Relaxed crystal structures

CaScBi (I4/mmm), relaxed in revTPSS:
{"group": "I4/mmm", "cell": {"a": 4.561, "c": 16.49}, "sites": [["Ca", "4e", 0, 0, 0.1702], ["Sc", "4c", 0, 0.5, 0], ["Bi", "4e", 0, 0, 0.3702]]}
